Relaxed structures: amorphous Si77Mg23 oxide

A learned potential made each cell by melting and quenching, and DFT then relaxed it at 0 K.

A cell of the glass, with its volume free (Mg9O65Si28), relaxed in r2SCAN+rVV10:
102
Lattice="11.1455 0 0 0 11.1455 0 0 0 11.1455" pbc="T T T"
O 4.088 8.826 0.016
O 5.93 2.519 0.114
Si 0.704 9.102 0.074
O 8.531 3.037 0.22
O 1.697 7.786 0.177
O 9.405 5.525 0.339
Mg 7.428 5.873 0.309
Si 5.776 1.049 0.735
O 11.116 3.589 0.745
O 3.668 6.25 0.881
Si 8.618 10.987 0.917
Si 9.567 4.039 0.952
O 9.984 0.731 1.106
O 7.225 0.584 1.264
O 0.684 10.016 1.413
O 1.333 1.507 1.569
O 2.378 4.04 1.562
Si 1.106 3.106 1.805
Si 0.214 0.369 1.899
O 4.647 1.046 1.865
O 7.142 5.496 2.123
O 8.809 9.909 2.135
Si 3.27 5.275 2.153
O 4.675 4.571 2.521
O 9.324 3.969 2.56
Si 6.056 5.111 3.157
O 0.544 3.303 3.34
O 2.66 6.102 3.351
O 7.252 8.326 3.401
O 11.086 0.441 3.492
Si 4.582 0.884 3.468
Si 8.636 9.146 3.539
O 9.892 8.113 3.626
Si 10.39 4.182 3.741
O 3.324 10.982 3.777
O 10.899 5.723 3.894
O 4.688 8.668 4.144
O 5.893 0.336 4.169
O 4.19 2.294 4.205
O 5.616 6.384 4.176
O 6.36 3.954 4.282
Si 6.105 7.924 4.425
Si 10.356 7.008 4.686
Si 3.726 9.808 4.803
Mg 3.572 6.602 4.927
O 8.619 9.843 5.013
Si 11.094 0.577 5.092
Si 5.109 3.31 5.074
O 2.467 8.796 5.132
O 9.654 3.826 5.152
O 3.988 4.484 5.555
O 9.092 6.44 5.604
O 0.357 10.249 5.616
O 9.634 0.894 5.723
O 0.978 1.656 5.738
O 0.273 7.6 5.759
O 6.491 8.111 5.98
Si 1.132 8.932 6.044
Mg 5.748 0.679 6.056
O 4.342 10.354 6.201
Si 9.198 4.885 6.285
Si 8.745 10.799 6.342
O 5.653 2.64 6.446
O 3.945 7.142 6.882
O 7.313 0.118 6.954
Si 3.26 4.148 6.984
O 7.751 4.859 6.964
Mg 7.587 6.876 6.991
O 1.875 4.971 7.102
Mg 5.077 8.845 7.147
O 2.972 2.579 7.189
Si 1.473 1.928 7.258
O 10.362 5.059 7.37
O 1.516 9.052 7.621
O 9.434 10.338 7.755
Mg 6.539 3.699 7.949
O 1.578 0.534 8.032
O 0.562 2.968 8.099
Si 0.586 4.622 8.114
O 4.338 4.735 8.098
Si 4.345 6.377 8.242
O 5.938 6.769 8.421
O 8.149 7.902 8.607
Si 1.941 10.252 8.628
Mg 8.022 0.421 8.815
O 3.534 10.151 8.935
O 7.376 2.22 9.073
O 5.815 9.196 9.058
Mg 9.44 9.187 9.329
Si 6.76 7.836 9.421
O 0.727 5.373 9.48
O 3.51 6.926 9.501
O 6.877 4.6 9.937
O 1.163 10.096 10.024
Si 4.663 9.862 10.065
Si 7.205 3.111 10.43
O 8.538 10.545 10.489
O 5.289 0.035 10.687
Mg 10.95 6.4 10.741
O 10.512 8.347 10.721
O 6.774 7.574 10.947
Si 3.272 7.411 11.037
